Relaxed structures: P63/mmc C(0001) on Pnma Ca2GeO4(100)

14 cells of C(0001) on 2 of Ca2GeO4(100), with [10-10] along [01-1]; the film is strained by +0.6% and −3.6% in the plane and −0.1% along its normal. The learned potential PET-MAD placed the film on the substrate, for up to three pairs of terminations. DFT then relaxed up to 6 Å on each side of the interface, with the rest of the substrate held and the rest of the film rigid, and the same atoms of each slab alone.

The interface (C112Ca32Ge16O64), relaxed in r2SCAN+rVV10:
224
Lattice="5.2371 6.7692 0 -5.2371 6.7692 0 0 0 48" pbc="T T F"
Ca -2.446 8.462 6.725
Ca 2.791 8.462 6.725
O -1.52 3.599 7.107
O -1.52 6.556 7.11
O 3.717 6.556 7.11
O -1.519 10.368 7.107
Ge -2.183 5.076 7.815
Ge 3.054 5.076 7.815
O -3.9 5.077 8.014
O 1.338 5.077 8.014
O -3.752 8.459 8.419
O 1.485 8.459 8.419
Ca 0.047 3.426 8.918
Ca -5.19 6.723 8.923
Ca 0.047 6.723 8.923
Ca 0.047 10.196 8.918
O -1.42 5.074 9.443
O 3.817 5.074 9.443
O -1.231 1.692 9.931
O -1.231 8.461 9.931
Ge -2.966 8.46 10.048
Ge 2.271 8.46 10.048
O 1.502 3.083 10.798
O -3.733 7.068 10.799
O 1.504 7.068 10.799
O 1.502 9.852 10.798
Ca -2.638 5.076 11.382
Ca 2.599 5.076 11.382
Ca -0.042 1.692 12.063
Ca -0.042 8.461 12.063
O -1.132 3.677 12.705
O -1.132 6.477 12.705
O 4.105 6.477 12.705
O -1.132 10.446 12.705
O -3.851 5.077 13.514
Ge -0.36 5.077 13.475
O 1.386 5.077 13.514
Ge -0.36 11.846 13.475
O 1.111 1.692 14.041
O 1.111 8.461 14.041
Ca -2.619 3.385 14.569
Ca 2.619 3.385 14.569
Ca -2.619 6.769 14.569
Ca 2.619 6.769 14.569
O -1.111 5.077 15.097
O -1.111 11.846 15.097
O -1.386 8.461 15.623
O 3.851 8.461 15.623
Ge 0.36 1.692 15.662
Ge 0.36 8.461 15.662
O 1.132 3.092 16.433
O -4.105 7.061 16.433
O 1.132 7.061 16.433
O 1.132 9.861 16.433
Ca 0.042 5.077 17.074
Ca 0.042 11.846 17.074
Ca -2.577 8.461 17.741
Ca 2.66 8.461 17.741
O -1.487 3.677 18.382
O -1.487 6.477 18.382
O 3.75 6.477 18.382
O -1.487 10.446 18.382
Ge -2.258 5.077 19.152
O 1.232 5.077 19.191
Ge 2.979 5.077 19.152
O 1.232 11.846 19.191
O -3.729 8.461 19.718
O 1.508 8.461 19.718
Ca 0 0 20.246
Ca 0 3.385 20.246
Ca 0 6.769 20.246
Ca 0 10.154 20.246
O -1.508 5.077 20.774
O 3.729 5.077 20.774
O -1.232 1.692 21.301
Ge -2.979 8.461 21.34
O -1.232 8.461 21.301
Ge 2.258 8.461 21.34
O 1.487 3.092 22.11
O -3.75 7.061 22.11
O 1.487 7.061 22.11
O 1.487 9.861 22.11
Ca -2.66 5.077 22.751
Ca 2.577 5.077 22.751
Ca -0.02 1.685 23.43
Ca -0.019 8.454 23.43
O -1.116 3.674 24.023
O -1.112 6.461 24.029
O 4.125 6.461 24.026
O -1.114 10.443 24.021
Ge -0.348 5.064 24.782
Ge -0.348 11.835 24.779
O -3.849 5.063 24.906
O 1.388 5.063 24.902
O 1.198 1.671 25.369
O 1.193 8.444 25.376
Ca -2.568 3.322 25.904
Ca -2.564 6.798 25.913
Ca 2.668 6.797 25.91
Ca -2.567 10.091 25.901
O -1.137 5.059 26.406
O -1.141 11.829 26.402
O -1.285 1.676 26.835
O -1.285 8.448 26.847
Ge 0.437 1.671 26.997
Ge 0.437 8.44 27.006
O 1.119 3.135 27.71
O -4.128 6.972 27.715
O 1.11 6.971 27.72
O 1.119 9.905 27.722
Ca 0.191 5.047 28.085
Ca 0.188 11.82 28.077
C 0.63 0.846 30.844
C -0.749 1 30.807
C 1.497 1.962 30.825
C -1.243 2.295 30.791
C 1.003 3.259 30.828
C -0.376 3.412 30.816
C 3.248 4.23 30.833
C 1.868 4.381 30.828
C -0.868 4.712 30.829
C -2.25 4.865 30.844
C 4.114 5.349 30.846
C 1.378 5.683 30.824
C -0.002 5.836 30.84
C 3.622 6.649 30.81
C 2.243 6.803 30.798
C -0.495 7.135 30.822
C -1.873 7.288 30.838
C 1.755 8.101 30.795
C 0.377 8.248 30.819
C -2.366 8.582 30.828
C 2.619 9.219 30.798
C -0.121 9.543 30.842
C -1.5 9.7 30.837
C 2.123 10.513 30.841
C -2.738 6.168 30.86
C -4.115 6.319 30.875
C 0.745 10.663 30.869
C 0.259 11.965 30.893
C -0.71 1.045 34.18
C 1.537 2.01 34.187
C 0.158 2.163 34.18
C 2.401 3.131 34.191
C -0.338 3.46 34.175
C -1.715 3.612 34.176
C 1.91 4.431 34.181
C 0.53 4.578 34.176
C -2.205 4.91 34.19
C -3.584 5.062 34.196
C 4.159 5.395 34.189
C 2.78 5.549 34.18
C 0.04 5.877 34.176
C -1.339 6.031 34.185
C -4.074 6.361 34.201
C 5.022 6.517 34.191
C 2.283 6.846 34.172
C 0.904 6.999 34.179
C -1.834 7.329 34.194
C -3.212 7.481 34.193
C 3.149 7.965 34.175
C 0.414 8.298 34.187
C -0.965 8.447 34.192
C 2.659 9.262 34.177
C 1.281 9.416 34.183
C -1.458 9.745 34.196
C 0.785 10.713 34.195
C -0.593 10.864 34.194
C -1.241 2.176 37.547
C 1.004 3.144 37.547
C -0.374 3.298 37.547
C 1.871 4.265 37.547
C -0.867 4.594 37.547
C -2.244 4.748 37.547
C 1.378 5.561 37.547
C 0 5.715 37.547
C -2.737 6.045 37.547
C -4.114 6.199 37.547
C 3.622 6.528 37.547
C 2.245 6.682 37.547
C -0.493 7.012 37.547
C -1.87 7.166 37.547
C -4.607 7.495 37.547
C 4.489 7.649 37.547
C 1.752 7.979 37.547
C 0.374 8.133 37.547
C -2.363 8.462 37.547
C -3.74 8.616 37.547
C 2.619 9.1 37.547
C -0.119 9.429 37.547
C -1.496 9.583 37.547
C 2.126 10.396 37.547
C 0.749 10.55 37.547
C -1.989 10.88 37.547
C 0.256 11.847 37.547
C -1.122 12.001 37.547
C 0.121 1.955 41.107
C -0.372 3.251 41.108
C -1.749 3.405 41.107
C 1.873 4.218 41.108
C 0.495 4.372 41.107
C -2.242 4.702 41.108
C -3.62 4.856 41.107
C 2.74 5.339 41.107
C 0.002 5.669 41.108
C -1.375 5.823 41.107
C -4.112 6.152 41.108
C 2.247 6.636 41.108
C 0.869 6.79 41.107
C -1.868 7.12 41.108
C -3.246 7.273 41.107
C 4.491 7.603 41.108
C 3.114 7.757 41.107
C 0.376 8.086 41.108
C -1.001 8.24 41.107
C -3.738 8.57 41.108
C 2.621 9.054 41.108
C 1.243 9.207 41.107
C -1.494 9.537 41.108
C -2.872 9.691 41.107
C 0.751 10.504 41.108
C -0.627 10.658 41.107
C -1.12 11.955 41.108
C -0.253 13.075 41.107

The strained slab of P63/mmc C(0001) alone (C112), relaxed in r2SCAN+rVV10:
112
Lattice="5.2371 6.7692 0 -5.2371 6.7692 0 0 0 24" pbc="T T F"
C -0.63 0.947 7.009
C -1.124 2.244 7.009
C 1.121 3.213 7.009
C -0.258 3.363 7.01
C 1.989 4.332 7.01
C -0.751 4.661 7.009
C -2.129 4.816 7.009
C 1.493 5.629 7.01
C 0.115 5.781 7.009
C -2.619 6.115 7.009
C -3.997 6.266 7.009
C 3.74 6.598 7.01
C 2.361 6.747 7.009
C -0.374 7.08 7.01
C -1.752 7.234 7.009
C -4.489 7.564 7.01
C 1.87 8.046 7.01
C 0.491 8.2 7.009
C -2.245 8.532 7.009
C -3.624 8.684 7.01
C 2.734 9.166 7.01
C 0 9.498 7.009
C -1.378 9.651 7.009
C 2.243 10.464 7.009
C 0.865 10.619 7.009
C -1.87 10.949 7.009
C 0.373 11.917 7.009
C -1.005 12.069 7.009
C -0.573 1.079 10.38
C 0.294 2.198 10.38
C -0.198 3.496 10.38
C -1.576 3.651 10.38
C 2.046 4.464 10.38
C 0.667 4.616 10.38
C -2.069 4.949 10.38
C -3.448 5.1 10.38
C 2.911 5.585 10.38
C 0.175 5.914 10.38
C -1.203 6.069 10.38
C -3.939 6.398 10.38
C 2.419 6.883 10.38
C 1.041 7.034 10.38
C -1.696 7.366 10.38
C -3.075 7.518 10.38
C 3.285 8.002 10.38
C 0.55 8.332 10.38
C -0.829 8.485 10.38
C -3.564 8.816 10.38
C 2.796 9.3 10.38
C 1.417 9.451 10.38
C -1.32 9.783 10.38
C -2.698 9.936 10.38
C 0.924 10.748 10.38
C -0.454 10.903 10.38
C -0.948 12.201 10.38
C -0.081 13.32 10.38
C -0.596 0.983 13.721
C -1.089 2.28 13.721
C 1.155 3.247 13.721
C -0.222 3.401 13.721
C 2.022 4.368 13.721
C -0.715 4.697 13.721
C -2.092 4.851 13.721
C 1.53 5.664 13.721
C 0.152 5.818 13.721
C -2.585 6.148 13.721
C -3.963 6.302 13.721
C 3.774 6.631 13.721
C 2.397 6.785 13.721
C -0.341 7.115 13.721
C -1.718 7.269 13.721
C -4.456 7.598 13.721
C 1.904 8.082 13.721
C 0.526 8.236 13.721
C -2.211 8.565 13.721
C -3.589 8.72 13.721
C 2.771 9.203 13.721
C 0.033 9.533 13.721
C -1.344 9.687 13.721
C 2.278 10.499 13.721
C 0.9 10.653 13.721
C -1.837 10.983 13.721
C 0.407 11.95 13.721
C -0.97 12.104 13.721
C -0.594 0.937 17.282
C 0.273 2.058 17.281
C -0.22 3.355 17.282
C -1.597 3.508 17.281
C 2.025 4.322 17.282
C 0.647 4.476 17.281
C -2.09 4.805 17.282
C -3.468 4.959 17.281
C 2.891 5.442 17.281
C 0.154 5.772 17.282
C -1.224 5.926 17.281
C -3.961 6.256 17.282
C 2.399 6.739 17.282
C 1.021 6.893 17.281
C -1.716 7.223 17.282
C -3.094 7.377 17.281
C 3.265 7.86 17.281
C 0.528 8.19 17.282
C -0.849 8.344 17.281
C -3.587 8.673 17.282
C 2.773 9.157 17.282
C 1.395 9.311 17.281
C -1.342 9.64 17.282
C -2.72 9.794 17.281
C 0.902 10.607 17.282
C -0.475 10.761 17.281
C -0.968 12.058 17.282
C -0.101 13.179 17.281
